Relaxed surfaces of SnIn4Te4 (Pa-3)

Miller indices refer to the conventional cell with roughly a = 13.5 Å. A slab's termination, or an adsorbate's site, needn't be the most stable one. Unless it was free, the lattice is the bulk crystal's, which may come from another functional.

A (111) slab (64 In, 16 Sn and 64 Te atoms), relaxed in r2SCAN+rVV10 with the first 66 atoms held:
144
Lattice="19.0327 0 0 9.5164 16.4828 0 0 0 29.9903" pbc="T T F"
Sn 20.907 6.577 11.875
Sn 14.275 11.571 11.875
Sn 21.916 14.818 11.875
In 18.808 8.48 11.986
In 21.318 12.048 11.986
In 16.973 12.438 11.986
Te 16.56 0.716 12.433
Te 1.857 1.783 12.433
Te 10.132 13.983 12.433
In 7.826 3.354 12.626
In 12.215 5.101 12.626
In 8.508 8.028 12.626
In 23.226 7.915 12.822
In 14.275 8.894 12.822
In 19.598 16.156 12.822
In 16.559 5.231 12.994
In 25.256 11.725 12.994
In 15.283 16.009 12.994
Te 19.033 10.989 13.219
Sn 9.516 5.494 13.406
In 20.498 4.389 13.633
In 12.585 13.02 13.633
In 24.016 15.557 13.633
In 0 0 13.745
Te 16.747 7.896 13.934
Te 22.853 10.555 13.934
Te 17.498 14.514 13.934
Te 6.208 1.91 14.403
Te 14.275 4.422 14.403
Te 8.066 10.151 14.403
Te 10.454 1.603 14.94
Te 5.677 6.628 14.94
Te 12.418 8.252 14.94
Te 18.095 3.892 15.05
Te 25.648 13.725 15.05
Te 13.355 15.349 15.05
Te 14.275 1.073 15.587
Te 3.308 3.584 15.587
Te 10.966 11.826 15.587
Te 20.568 7.463 16.056
Te 15.212 11.422 16.056
Te 21.318 14.081 16.056
In 9.516 5.494 16.245
In 8.051 1.106 16.357
In 14.049 6.42 16.357
In 6.448 8.957 16.357
Sn 0 0 16.584
Te 19.033 10.989 16.771
In 11.99 0.264 16.997
In 3.75 5.968 16.997
In 12.81 10.252 16.997
In 18.467 5.821 17.168
In 23.791 13.083 17.168
In 14.84 14.062 17.168
In 16.334 0.394 17.364
In 1.69 2.14 17.364
In 10.525 13.949 17.364
Te 7.66 3.711 17.557
Te 11.989 4.778 17.557
Te 8.901 7.994 17.557
In 21.092 9.539 18.004
In 16.748 9.929 18.004
In 19.258 13.497 18.004
Sn 16.149 7.159 18.115
Sn 23.791 10.406 18.115
Sn 17.158 15.401 18.115
Te 19.822 7.082 7.165
Te 15.255 12.258 7.165
Te 22.021 13.626 7.165
Te 11 1.041 7.532
Te 4.918 6.436 7.532
Te 12.631 9.005 7.532
In 19.033 10.989 7.96
Te 14.989 0.409 8.4
Te 2.376 3.298 8.4
Te 11.184 12.776 8.4
Te 0 0 8.805
In 17.834 6.739 8.954
In 23.312 12.075 8.954
In 15.952 14.151 8.954
In 21.64 6.117 9.106
In 13.51 11.166 9.106
In 21.948 15.682 9.106
In 10.512 2.779 9.57
In 6.667 5.989 9.57
In 11.37 7.714 9.57
Sn 9.516 5.494 9.897
Te 17.013 9.213 9.869
Te 21.58 10.127 9.869
Te 18.505 13.625 9.869
In 19.298 2.502 10.129
In 11.55 15.002 10.129
In 26.249 15.462 10.129
In 4.203 2.159 10.175
In 15.061 2.56 10.175
In 9.285 11.764 10.175
Sn 17.193 4.387 10.395
Sn 25.67 12.696 10.395
Sn 14.235 15.883 10.395
Te 8.52 1.22 10.943
Te 13.716 6.768 10.943
Te 6.313 8.495 10.943
Te 12.592 2.457 11.533
Te 5.348 4.349 11.533
Te 10.609 9.677 11.533
Te 4.169 1.145 18.458
Te 15.957 3.038 18.458
Te 8.424 12.3 18.458
Te 20.03 4.274 19.048
Te 12.719 13.483 19.048
Te 24.349 15.209 19.048
Sn 11.356 1.107 19.595
Sn 4.797 6.094 19.595
Sn 12.396 9.281 19.595
In 13.488 2.934 19.815
In 5.314 3.335 19.815
In 9.748 10.214 19.815
In 9.251 2.992 19.861
In 11.816 6.515 19.861
In 7.482 6.975 19.861
Sn 0 0 20.094
Te 19.561 8.352 20.121
Te 16.485 11.85 20.121
Te 21.052 12.764 20.121
In 18.037 2.715 20.42
In 26.696 14.263 20.42
In 12.366 15.988 20.42
In 16.118 6.295 20.885
In 24.555 10.811 20.885
In 16.425 15.86 20.885
In 22.113 7.826 21.036
In 14.753 9.902 21.036
In 20.232 15.238 21.036
Te 9.516 5.494 21.185
Te 7.14 2.196 21.59
Te 13.56 5.086 21.59
Te 7.848 9.201 21.59
In 19.033 10.989 22.03
Te 17.549 4.453 22.458
Te 25.434 12.972 22.458
Te 14.114 15.541 22.458
Te 16.044 8.352 22.826
Te 22.811 9.719 22.826
Te 18.243 14.895 22.826

A (100) slab (32 In, 8 Sn and 32 Te atoms), relaxed in r2SCAN+rVV10 with the first 24 atoms held:
72
Lattice="13.4582 0 0 0 13.4582 0 0 0 26.6905" pbc="T T F"
Te 12.492 3.137 11.079
Te 7.695 9.866 11.079
Sn 8.055 1.325 12.02
Sn 12.133 8.055 12.02
Te 5.704 5.704 12.32
Te 1.025 12.433 12.32
Te 3.137 2.266 12.379
Te 3.592 8.995 12.379
In 2.944 6.175 12.473
In 3.785 12.904 12.473
In 5.857 2.944 12.791
In 0.872 9.673 12.791
In 12.586 3.785 13.899
In 7.601 10.514 13.899
In 9.673 0.554 14.218
In 10.514 7.283 14.218
Te 9.866 4.463 14.312
Te 10.321 11.192 14.312
Te 12.433 1.025 14.371
Te 7.754 7.754 14.371
Sn 1.325 5.404 14.671
Sn 5.404 12.133 14.671
Te 5.763 3.592 15.611
Te 0.966 10.321 15.611
Te 12.734 5.633 7.418
Te 7.453 12.362 7.418
Sn 1.697 1.052 7.607
Te 10.002 2.538 7.633
Sn 5.032 7.781 7.607
Te 10.185 9.267 7.633
In 12.893 2.738 8.047
In 7.294 9.467 8.047
In 10.363 6.606 8.28
In 9.824 13.335 8.28
Te 5.895 2.979 8.887
Te 0.835 9.708 8.887
In 5.926 5.737 9.44
In 0.803 12.466 9.44
In 3.147 2.672 9.497
In 3.582 9.401 9.497
Te 2.389 5.6 9.76
Te 4.34 12.329 9.76
Te 8.876 5.844 10.416
In 13.118 5.898 10.354
In 7.069 12.627 10.354
Te 11.311 12.573 10.416
In 9.653 3.096 10.495
In 10.534 9.825 10.495
In 2.924 3.633 16.195
In 3.805 10.362 16.195
In 6.389 0.831 16.336
Te 2.147 0.885 16.274
In 0.34 7.56 16.336
Te 4.582 7.614 16.274
Te 9.118 1.129 16.93
Te 11.07 7.858 16.93
In 9.876 4.057 17.194
In 10.311 10.786 17.194
In 12.655 0.992 17.251
In 7.532 7.721 17.251
Te 12.624 3.75 17.804
Te 7.564 10.479 17.804
In 3.634 0.123 18.41
In 3.095 6.852 18.41
In 6.164 3.991 18.644
In 0.565 10.72 18.644
Te 3.273 4.191 19.057
Sn 8.426 5.677 19.084
Te 3.456 10.92 19.057
Sn 11.761 12.406 19.084
Te 6.005 1.096 19.272
Te 0.724 7.825 19.272

A (210) slab (64 In, 16 Sn and 64 Te atoms), relaxed in r2SCAN+rVV10 with the first 48 atoms held:
144
Lattice="13.4582 0 0 0 30.0934 0 0 0 26.1204" pbc="T T F"
In 12.904 5.252 10.963
In 7.283 20.299 10.963
Te 0.966 14.626 11.268
Te 5.763 29.673 11.268
Te 9.866 1.132 11.465
Te 10.321 16.178 11.465
Te 5.704 3.468 11.684
In 3.764 14.078 11.734
Te 1.025 18.515 11.684
In 2.965 29.125 11.734
Sn 5.404 8.435 11.829
Sn 1.325 23.482 11.829
In 10.493 13.363 12.092
In 9.694 28.41 12.092
In 2.944 3.542 12.175
In 3.785 18.589 12.175
Te 7.695 12.661 12.25
Te 12.492 27.708 12.25
Sn 1.325 1.231 12.467
Te 10.321 9.177 12.51
Sn 5.404 16.278 12.467
Te 9.866 24.224 12.51
In 7.601 9.849 12.932
In 12.586 24.896 12.932
In 0.872 11.216 13.189
In 5.857 26.263 13.189
Te 3.592 11.888 13.61
Te 3.137 26.935 13.61
Sn 12.133 4.788 13.653
Sn 8.055 19.834 13.653
In 10.514 2.477 13.946
Te 0.966 8.404 13.87
In 9.673 17.524 13.946
Te 5.763 23.451 13.87
In 3.764 7.702 14.029
In 2.965 22.749 14.029
Sn 12.133 12.63 14.291
Sn 8.055 27.677 14.291
Te 7.754 2.551 14.436
In 10.493 6.987 14.386
Te 12.433 17.597 14.436
In 9.694 22.034 14.386
Te 3.592 4.887 14.655
Te 3.137 19.934 14.655
Te 7.695 6.439 14.853
Te 12.492 21.486 14.853
In 0.554 0.766 15.157
In 6.175 15.813 15.157
Sn 7.974 2.063 7.299
Sn 12.213 17.11 7.299
Te 3.278 8.693 7.595
Te 3.451 23.74 7.595
Te 6.092 5.413 7.865
In 5.959 8.351 7.889
Te 0.637 20.46 7.865
In 0.771 23.398 7.889
Sn 8.39 9.741 8.019
Sn 11.797 24.788 8.019
Te 7.677 14.476 8.226
Te 12.51 29.523 8.226
In 10.491 15.024 8.38
In 9.696 30.07 8.38
Te 3.113 1.854 8.506
Te 3.616 16.9 8.506
In 3.616 4.5 8.788
In 3.113 19.547 8.788
Te 12.465 3.372 8.92
Te 7.722 18.419 8.92
Te 12.282 7.23 9.033
Te 7.905 22.277 9.033
In 9.594 3.47 9.19
In 10.593 18.517 9.19
In 5.896 1.784 9.283
In 0.833 16.831 9.283
Te 11.001 12.337 9.358
Te 4.341 12.587 9.359
Te 9.186 27.384 9.358
Te 2.388 27.634 9.359
In 7.199 11.908 9.488
In 12.988 26.955 9.488
In 0.247 12.443 9.827
In 6.482 27.49 9.827
In 9.797 8.055 9.87
In 10.391 23.102 9.87
In 3.695 9.923 10.086
In 3.034 24.969 10.086
In 12.689 1.075 10.541
In 7.498 16.122 10.541
Te 0.872 9.936 10.577
Te 5.857 24.982 10.577
In 6.373 6.021 10.699
In 0.356 21.068 10.699
Te 2.292 5.943 10.761
Te 4.437 20.99 10.761
Te 9.102 5.476 11.145
Te 11.085 20.523 11.145
Te 4.356 0.542 14.975
Te 2.373 15.589 14.975
In 7.085 -0.003 15.421
Te 11.166 0.075 15.36
In 13.102 15.044 15.421
Te 9.021 15.122 15.36
Te 7.601 11.13 15.543
Te 12.586 26.176 15.543
In 0.769 4.943 15.579
In 5.96 19.99 15.579
In 10.424 11.143 16.034
In 9.763 26.189 16.034
In 6.976 8.622 16.293
In 3.068 13.01 16.25
In 13.211 23.669 16.293
In 3.662 28.057 16.25
In 0.47 9.157 16.633
In 6.259 24.204 16.633
In 7.563 4.234 16.837
Te 11.07 8.478 16.761
Te 4.272 8.728 16.763
In 12.625 19.281 16.837
Te 9.117 23.525 16.761
Te 2.457 23.775 16.763
In 3.864 2.549 16.93
In 2.865 17.595 16.93
Te 5.553 13.835 17.087
Te 1.176 28.882 17.087
Te 0.993 2.647 17.2
Te 5.736 17.694 17.2
In 9.842 1.518 17.332
In 10.345 16.565 17.332
Te 10.345 4.165 17.614
Te 9.842 19.212 17.614
In 3.762 6.042 17.74
In 2.967 21.088 17.74
Te 0.948 6.589 17.894
Te 5.781 21.636 17.894
Sn 1.661 11.324 18.101
Sn 5.068 26.371 18.101
In 12.688 12.714 18.231
In 7.5 27.761 18.231
Te 7.366 0.606 18.255
Te 12.821 15.652 18.255
Te 10.007 12.372 18.525
Te 10.18 27.419 18.525
Sn 5.484 3.955 18.821
Sn 1.245 19.002 18.821

A (302) slab (96 In, 24 Sn and 96 Te atoms), relaxed in r2SCAN+rVV10 with the first 92 atoms held:
216
Lattice="13.4582 0 0 0 48.5242 0 0 0 27.2045" pbc="T T F"
Te 12.433 7.75 11.292
In 2.944 23.34 11.317
Te 7.754 32.012 11.292
In 3.785 47.603 11.317
In 10.493 2.91 11.357
In 9.694 27.172 11.357
Te 5.704 23.818 11.452
Te 1.025 48.08 11.452
Te 0.966 18.15 11.629
Te 5.763 42.412 11.629
Te 7.695 2.379 11.843
Te 12.492 26.642 11.843
Te 7.754 20.974 12.02
Te 12.433 45.236 12.02
In 3.764 17.619 12.115
In 2.965 41.881 12.115
Te 5.704 12.78 12.18
In 10.514 21.451 12.154
Te 1.025 37.042 12.18
In 9.673 45.713 12.154
In 12.586 10.307 12.43
In 7.601 34.57 12.43
In 2.944 13.087 12.569
In 3.785 37.349 12.569
In 6.175 6.558 12.803
In 10.493 17.176 12.78
In 0.554 30.82 12.803
In 9.694 41.438 12.78
Te 2.266 6.529 13.016
Te 4.463 30.791 13.016
Te 9.866 10.643 13.149
Te 10.321 34.905 13.149
Sn 12.133 14.902 13.235
Sn 8.055 39.164 13.235
In 0.872 1.59 13.375
Te 3.592 2.383 13.407
Te 8.995 6.277 13.394
In 5.857 25.852 13.375
Te 3.137 26.645 13.407
Te 11.192 30.539 13.394
In 12.904 6.091 13.503
Te 7.695 16.932 13.457
In 7.283 30.354 13.503
Te 12.492 41.194 13.457
Sn 12.133 3.365 13.63
Sn 1.325 22.763 13.574
Sn 8.055 27.627 13.63
Sn 5.404 47.025 13.574
Te 5.763 9.197 13.748
In 0.554 20.037 13.702
Te 0.966 33.459 13.748
In 6.175 44.299 13.702
In 7.601 0.276 13.83
Te 4.463 19.852 13.81
Te 9.866 23.745 13.797
In 12.586 24.538 13.83
Te 2.266 44.114 13.81
Te 10.321 48.007 13.797
Sn 1.325 11.226 13.97
Sn 5.404 35.488 13.97
Te 3.592 15.486 14.055
Te 3.137 39.748 14.055
Te 11.192 19.599 14.189
Te 8.995 43.861 14.189
In 2.965 8.953 14.425
In 7.283 19.57 14.401
In 3.764 33.215 14.425
In 12.904 43.832 14.401
In 10.514 13.041 14.635
In 9.673 37.303 14.635
In 0.872 15.821 14.774
In 5.857 40.083 14.774
In 2.944 4.677 15.05
Te 7.754 13.349 15.024
In 3.785 28.939 15.05
Te 12.433 37.611 15.024
In 9.694 8.509 15.09
In 10.493 32.771 15.09
Te 5.704 5.155 15.184
Te 1.025 29.417 15.184
Te 5.763 23.749 15.362
Te 0.966 48.011 15.362
Te 12.492 7.978 15.575
Te 7.695 32.24 15.575
Te 7.754 2.311 15.753
In 2.965 23.218 15.847
Te 12.433 26.573 15.753
In 3.764 47.48 15.847
In 10.514 2.788 15.887
Te 1.025 18.379 15.913
In 9.673 27.05 15.887
Te 5.704 42.641 15.913
Te 7.341 2.203 7.437
Te 12.847 26.465 7.437
Te 5.824 12.675 7.83
Te 0.905 36.937 7.83
Te 12.589 15.175 7.933
Te 7.598 39.437 7.933
In 9.954 2.615 7.955
In 10.233 26.877 7.955
Sn 7.864 9.204 9.116
Sn 12.323 33.466 9.116
In 3.577 12.092 9.205
In 10.344 15.765 9.178
In 3.152 36.354 9.205
In 9.843 40.027 9.178
Te 4.357 1.125 9.416
Te 10.223 4.993 9.355
Te 2.372 25.387 9.416
Te 9.964 29.255 9.355
Te 11.271 0.697 9.457
In 7.245 4.421 9.484
Sn 4.973 17.287 9.525
Te 8.917 24.959 9.457
In 12.942 28.683 9.484
Sn 1.756 41.549 9.525
Sn 11.79 21.946 9.603
Sn 8.397 46.208 9.603
Te 3.437 21.113 9.668
Te 3.292 45.375 9.668
In 7.117 0.308 9.809
In 0.453 1.704 9.843
Te 1.157 4.24 9.843
Te 12.4 11.402 9.787
In 13.071 24.571 9.809
In 6.276 25.966 9.843
Te 5.572 28.502 9.843
Te 7.788 35.664 9.787
In 9.518 11.372 10.031
In 6.044 14.632 9.952
In 10.669 35.634 10.031
In 0.685 38.894 9.952
Te 10.112 18.335 10.104
Te 10.075 42.597 10.104
Sn 5.102 6.188 10.16
Te 2.272 14.418 10.152
In 0.792 20.634 10.18
Sn 1.627 30.45 10.16
Te 4.457 38.68 10.152
In 5.937 44.896 10.18
Te 3.025 9.709 10.373
Te 3.704 33.971 10.373
In 12.919 14.06 10.571
In 7.269 38.322 10.571
In 3.853 3.671 10.823
Te 8.873 14.091 10.777
In 7.261 18.44 10.771
In 2.876 27.933 10.823
Te 11.314 38.353 10.777
In 12.926 42.702 10.771
In 5.839 10.152 10.931
In 0.89 34.414 10.931
In 9.542 7.928 11.134
In 10.645 32.19 11.134
In 3.916 18.2 16.071
In 2.813 42.462 16.071
In 7.619 15.977 16.273
In 12.568 40.239 16.273
In 6.197 7.688 16.434
Te 4.585 12.037 16.428
In 9.605 22.457 16.381
In 0.532 31.95 16.434
Te 2.144 36.299 16.428
In 10.582 46.719 16.381
In 0.54 12.069 16.634
In 6.189 36.331 16.634
Te 10.433 16.419 16.832
Te 9.754 40.681 16.832
In 12.666 5.494 17.025
Sn 8.356 19.941 17.045
In 7.521 29.756 17.025
Sn 11.831 44.203 17.045
Te 3.346 7.793 17.1
Te 11.186 11.71 17.053
Te 3.383 32.055 17.1
Te 9.001 35.972 17.053
In 3.94 14.757 17.173
In 2.789 39.019 17.173
In 7.414 11.497 17.252
In 12.774 35.759 17.252
In 7.182 0.163 17.362
In 0.388 1.558 17.395
Te 1.058 14.727 17.417
Te 12.301 21.888 17.362
In 13.005 24.425 17.362
In 6.342 25.82 17.395
Te 5.671 38.989 17.417
Te 7.886 46.151 17.362
Te 10.021 5.015 17.536
Te 10.166 29.277 17.536
Sn 1.668 4.182 17.601
Sn 5.061 28.444 17.601
Te 4.541 1.169 17.747
Sn 8.485 8.841 17.679
In 6.213 21.708 17.721
Te 2.188 25.431 17.747
Sn 11.702 33.103 17.679
In 0.516 45.97 17.721
Te 11.086 0.741 17.788
Te 3.235 21.135 17.85
Te 9.102 25.003 17.788
Te 3.494 45.397 17.85
In 3.114 10.364 18.027
In 9.881 14.037 17.999
In 3.615 34.626 18.027
In 10.306 38.299 17.999
Sn 5.594 16.924 18.088
Sn 1.135 41.186 18.088
In 3.504 23.514 19.249
In 3.225 47.776 19.249
Te 0.869 10.954 19.271
Te 5.86 35.216 19.271
Te 7.634 13.454 19.375
Te 12.553 37.716 19.375
Te 6.117 23.925 19.767
Te 0.612 48.187 19.767

A (201) slab (64 In, 16 Sn and 64 Te atoms), relaxed in r2SCAN+rVV10 with the first 50 atoms held:
144
Lattice="13.4582 0 0 0 30.0934 0 0 0 26.3495" pbc="T T F"
In 3.764 19.382 11.134
In 9.673 9.133 11.193
Te 3.137 28.499 11.297
In 5.857 27.708 11.363
Sn 8.055 29.501 11.396
In 3.764 5.05 11.491
Te 12.433 9.487 11.541
Te 5.704 14.588 11.799
In 10.493 19.024 11.849
Sn 1.325 24.667 11.944
Te 9.866 25.67 12.043
In 12.586 26.46 11.977
In 2.944 14.941 12.147
In 10.493 4.693 12.206
In 12.586 12.166 12.354
In 0.554 21.978 12.408
Te 4.463 21.807 12.539
In 3.785 0.885 12.642
Sn 12.133 16.825 12.582
Te 7.695 18.866 12.551
Te 1.025 1.376 12.716
Te 7.695 4.226 12.754
Te 11.192 21.604 12.946
Te 9.866 12.588 13.026
In 6.175 8.492 13.189
In 7.283 21.602 13.161
Te 3.592 17.506 13.324
Te 2.266 8.489 13.404
Te 5.763 25.867 13.595
Te 12.433 28.718 13.633
In 9.673 29.208 13.707
Te 8.995 8.286 13.81
Te 5.763 11.227 13.799
Sn 1.325 13.268 13.768
In 12.904 8.115 13.941
In 0.872 17.928 13.996
In 2.965 25.401 14.143
In 10.514 15.152 14.203
Te 3.592 4.424 14.306
In 0.872 3.633 14.372
Sn 12.133 5.426 14.406
In 2.965 11.069 14.501
Te 7.754 15.505 14.55
Te 1.025 20.607 14.808
In 9.694 25.043 14.858
Sn 5.404 0.593 14.953
In 7.601 2.385 14.987
Te 10.321 1.595 15.053
In 9.694 10.711 15.216
In 3.785 20.96 15.156
Te 2.478 3.198 6.574
Te 2.273 8.004 7.132
Te 9.084 27.017 7.176
Te 12.61 16.471 7.316
Te 5.274 30.014 7.432
Te 5.925 13.901 7.474
Te 2.222 26.649 7.473
Sn 0.64 1.229 7.605
In 6.467 27.669 7.735
In 2.022 5.398 8.006
Sn 11.824 23.281 8.075
Te 7.795 3.394 8.249
In 10.986 3.657 8.16
In 10.321 17.13 8.448
Te 3.478 22.374 8.375
In 13.162 25.791 8.376
In 2.674 29.436 8.546
Sn 4.933 18.715 8.589
In 3.683 13.535 8.874
In 0.807 22.04 8.885
Te 10.063 19.788 9.055
Sn 7.973 10.5 9.235
In 3.706 8.719 9.311
In 6.095 16.156 9.34
Te 2.28 15.866 9.549
Te 5.824 25.59 9.473
Te 12.438 12.903 9.584
In 3.031 24.887 9.586
In 9.701 28.155 9.578
Te 12.5 28.254 9.65
In 7.214 20.029 9.664
In 7.649 5.662 9.826
In 9.571 12.786 9.891
Te 10.303 6.533 9.974
In 12.903 15.636 10.046
In 0.44 2.438 10.174
Te 8.899 15.611 10.232
Te 4.468 2.49 10.412
Te 3.137 11.291 10.428
Te 1.019 5.298 10.629
Te 0.869 19.736 10.635
Te 7.703 22.683 10.571
In 10.521 23.188 10.628
In 7.317 2.103 10.729
Sn 5.483 7.172 10.828
Te 11.065 2.267 10.887
In 6.077 11.859 10.927
In 7.381 18.234 15.422
Sn 7.975 22.921 15.522
Te 2.393 27.826 15.463
In 6.141 27.991 15.62
In 2.937 6.905 15.722
Te 12.589 10.357 15.714
Te 12.439 24.796 15.721
Te 5.755 7.411 15.779
Te 10.321 18.803 15.922
Te 8.99 27.604 15.937
Te 4.559 14.482 16.117
In 13.018 27.655 16.175
In 0.556 14.457 16.304
Te 3.155 23.56 16.376
In 3.887 17.308 16.458
In 5.809 24.431 16.524
Te 0.959 1.839 16.7
In 6.244 10.064 16.685
In 3.757 1.939 16.771
In 10.428 5.207 16.764
Te 11.179 14.227 16.8
Te 1.02 17.191 16.766
Te 7.635 4.503 16.877
In 7.363 13.937 17.01
In 9.752 21.375 17.039
Sn 5.486 19.593 17.114
Te 3.395 10.305 17.295
In 12.651 8.053 17.464
In 9.775 16.558 17.476
In 10.784 0.658 17.803
Sn 8.525 11.378 17.761
In 3.137 12.963 17.901
In 0.297 4.303 17.974
Te 9.98 7.72 17.975
Te 5.663 26.699 18.101
In 2.472 26.436 18.19
Sn 1.634 6.812 18.274
In 11.436 24.695 18.344
In 6.991 2.424 18.614
Sn 12.818 28.864 18.744
Te 8.184 0.08 18.917
Te 11.236 3.444 18.876
Te 7.533 16.193 18.876
Te 0.848 13.622 19.033
Te 4.374 3.076 19.173
Te 11.185 22.089 19.218
Te 10.98 26.896 19.775

A (311) slab (96 In, 24 Sn and 96 Te atoms), relaxed in r2SCAN+rVV10 with the first 76 atoms held:
216
Lattice="19.0327 0 0 9.5164 31.5622 0 0 0 26.4137" pbc="T T F"
In 20.723 31.302 11.128
Te 15.194 4.84 11.228
In 11.801 11.011 11.325
In 21.092 14.473 11.27
In 7.457 11.351 11.517
In 16.748 14.812 11.462
Te 13.355 20.984 11.56
In 17.343 26.084 11.659
In 19.033 3.21 11.805
Sn 4.758 15.173 11.793
Te 21.318 19.385 11.811
Te 9.516 9.482 11.877
Te 23.175 29.953 11.868
Te 2.902 6.253 12.027
In 15.739 10.235 12.043
Te 17.176 1.012 12.069
Te 13.337 8.753 12.286
In 23.791 17.969 12.288
In 4.533 3.961 12.359
Te 17.583 8.171 12.495
Te 15.725 23.952 12.495
In 21.731 27.604 12.519
Te 2.472 1.941 12.594
Te 11.051 5.017 12.61
Sn 12.4 13.477 12.593
Sn 11.391 29.258 12.593
In 13.266 3.252 12.693
Te 19.649 12.476 12.667
Te 15.81 31.339 12.652
In 8.951 3.04 12.77
In 14.84 18.821 12.77
Te 19.97 23.42 12.811
In 10.525 18.626 12.885
In 26.076 27.536 12.903
In 10.981 26.488 13.045
Te 23.791 22.64 13.113
In 22.101 11.047 13.237
Te 8.597 16.486 13.177
In 19.258 17.918 13.219
Sn 19.033 27.563 13.392
Sn 9.516 21.215 13.453
In 15.965 6.169 13.608
In 28.324 30.86 13.627
Te 10.436 0.73 13.668
Te 23.791 26.138 13.732
In 17.568 22.29 13.8
In 21.506 21.242 13.942
Te 8.579 25.358 14.034
In 18.024 30.152 13.961
In 10.082 14.176 14.075
In 13.709 29.957 14.075
Te 18.417 4.74 14.178
Te 7.981 12.199 14.235
In 5.767 13.963 14.153
Te 12.74 17.439 14.193
Sn 6.633 3.739 14.253
Te 16.56 15.275 14.251
Sn 17.158 19.52 14.253
In 6.818 21.174 14.326
Te 20.483 9.045 14.35
Te 12.824 24.826 14.35
In 14.5 13.255 14.487
Te 5.696 8.463 14.559
In 23.791 30.809 14.558
In 3.293 6.981 14.802
Te 16.131 10.963 14.818
Te 20.889 16.203 14.776
Te 9.516 7.733 14.968
In 19.033 14.006 15.04
Te 24.407 18.825 14.977
Te 26.263 29.393 15.035
Sn 14.275 2.043 15.052
In 11.206 22.694 15.186
In 11.576 5.865 15.328
Te 15.194 27.794 15.286
In 2.285 2.403 15.383
Te 18.174 18.3 7.018
Te 5.744 13.19 7.132
Te 22.09 28.455 7.178
Sn 15.089 24.039 7.617
Te 15.922 1.035 7.782
Te 12.618 14.82 7.825
Te 7.803 16.65 7.825
In 7.262 21.051 7.836
Te 11.783 27.895 7.931
Te 7.575 9.414 8.015
Te 4.889 6.538 8.059
Sn 11.523 6.485 8.112
Te 22.241 17.313 8.097
In 12.32 23.219 8.107
In 20.487 19.551 8.183
Sn 21.75 22.171 8.168
In 18.153 2.502 8.253
In 5.731 18.285 8.359
Te 14.547 30.684 8.391
Te 0.836 0.162 8.462
Te 15.688 8.466 8.465
Te 12.095 10.451 8.452
In 16.008 19.144 8.5
Te 10.426 21.121 8.454
In 9.396 11.337 8.565
Te 20.639 13.448 8.564
In 13.915 12.627 8.688
In 4.003 11.984 8.791
In 20.255 27.226 8.936
Te 18.109 25.179 9.025
In 13.82 26.197 9.055
In 23.836 27.687 9.129
In 2.811 4.896 9.179
In 13.044 19.45 9.189
Te 20.211 9.138 9.304
In 6.367 14.781 9.364
In 9.64 26.858 9.357
In 6.626 4.602 9.463
Sn 19.022 4.867 9.475
Te 26.067 23.493 9.519
In 11.088 4.106 9.579
In 9.361 7.726 9.553
In 18.895 11.505 9.641
In 26.893 31.028 9.597
Te 4.584 2.73 9.704
In 17.918 7.53 9.756
Te 8.644 2.61 9.856
In 13.682 7.059 9.928
In 12.265 30.104 9.941
In 19.638 22.781 9.98
Te 10.918 17.754 10.129
In 15.295 22.581 10.109
Te 12.795 1.864 10.177
Sn 16.243 12.305 10.245
Sn 26.382 28.292 10.209
Te 8.914 13.491 10.258
In 16.247 29.737 10.301
Te 17.445 20.755 10.431
In 23.65 21.836 10.364
Te 22.21 25.711 10.352
In 12.581 15.508 10.566
Te 15.12 16.98 10.572
Te 11.094 24.738 10.572
Sn 18.992 29.1 10.635
In 4.969 7.822 10.662
Te 19.037 16.379 10.807
Te 6.531 19.608 10.769
In 9.284 22.414 10.883
Sn 4.772 10.584 11.069
Te 7.351 6.449 11.436
Te 14.8 27.474 11.365
Te 11.704 10.724 15.351
In 7.163 6.264 15.454
Te 3.866 12.346 15.592
Te 13.647 21.277 15.677
In 16.977 2.762 15.771
In 7.888 17.511 15.771
Sn 14.36 6.287 16.023
Te 19.035 0.823 16.066
In 14.053 9.15 16.051
Te 17.359 24.033 16.138
In 6.373 1.552 16.223
Te 3.909 0.172 16.311
Te 22.096 29.22 16.273
Te 10.885 28.182 16.362
In 19.07 26.517 16.475
In 24.034 26.921 16.516
Te 9.913 3.8 16.561
Sn 2.762 4.905 16.591
Te 6.236 15.337 16.629
Sn 21.037 20.494 16.615
In 12.201 18.967 16.66
Te 25.546 22.938 16.691
Te 17.893 30.978 16.727
In 8.935 26.142 16.824
In 13.04 26.437 16.761
In 5.383 10.157 16.939
In 16.297 18.774 16.93
In 12.255 2.256 17.014
Te 10.433 14.552 16.982
In 20.196 9.78 17.082
In 22.781 22.644 17.052
In 19.116 5.629 17.198
Te 14.452 14.427 17.15
In 9.737 9.539 17.254
In 7.944 13.143 17.288
In 20.823 17.719 17.275
In 18.68 21.857 17.321
Te 21.677 25.171 17.311
Te 17.882 8.091 17.358
Sn 18.984 12.378 17.396
In 12.442 12.513 17.362
In 8.808 21.313 17.448
In 16.715 28.534 17.458
In 16.173 12.208 17.643
In 14.896 22.995 17.721
Te 10.426 23.646 17.732
Sn 9.572 18.613 17.812
In 5.119 4.541 18.089
In 9.479 6.054 18.191
Te 6.791 6.84 18.343
Te 17.303 3.862 18.362
Te 3.351 8.776 18.388
Te 18.293 17.182 18.395
Te 14.099 17.911 18.38
In 23.019 30.719 18.411
In 19.829 14.758 18.611
Te 14.134 10.552 18.733
Sn 7.564 10.735 18.73
Sn 25.89 26.636 18.744
Te 27.16 29.195 18.653
Te 11.462 7.759 18.846
Te 6.564 2.436 18.91
In 15.529 6.446 18.928
Te 16.664 20.93 18.924
Te 22.192 16.044 19.034
Sn 13.954 25.311 19.234
Te 11.699 1.005 19.348
Te 16.421 26.774 19.505
Te 25.289 30.841 19.818
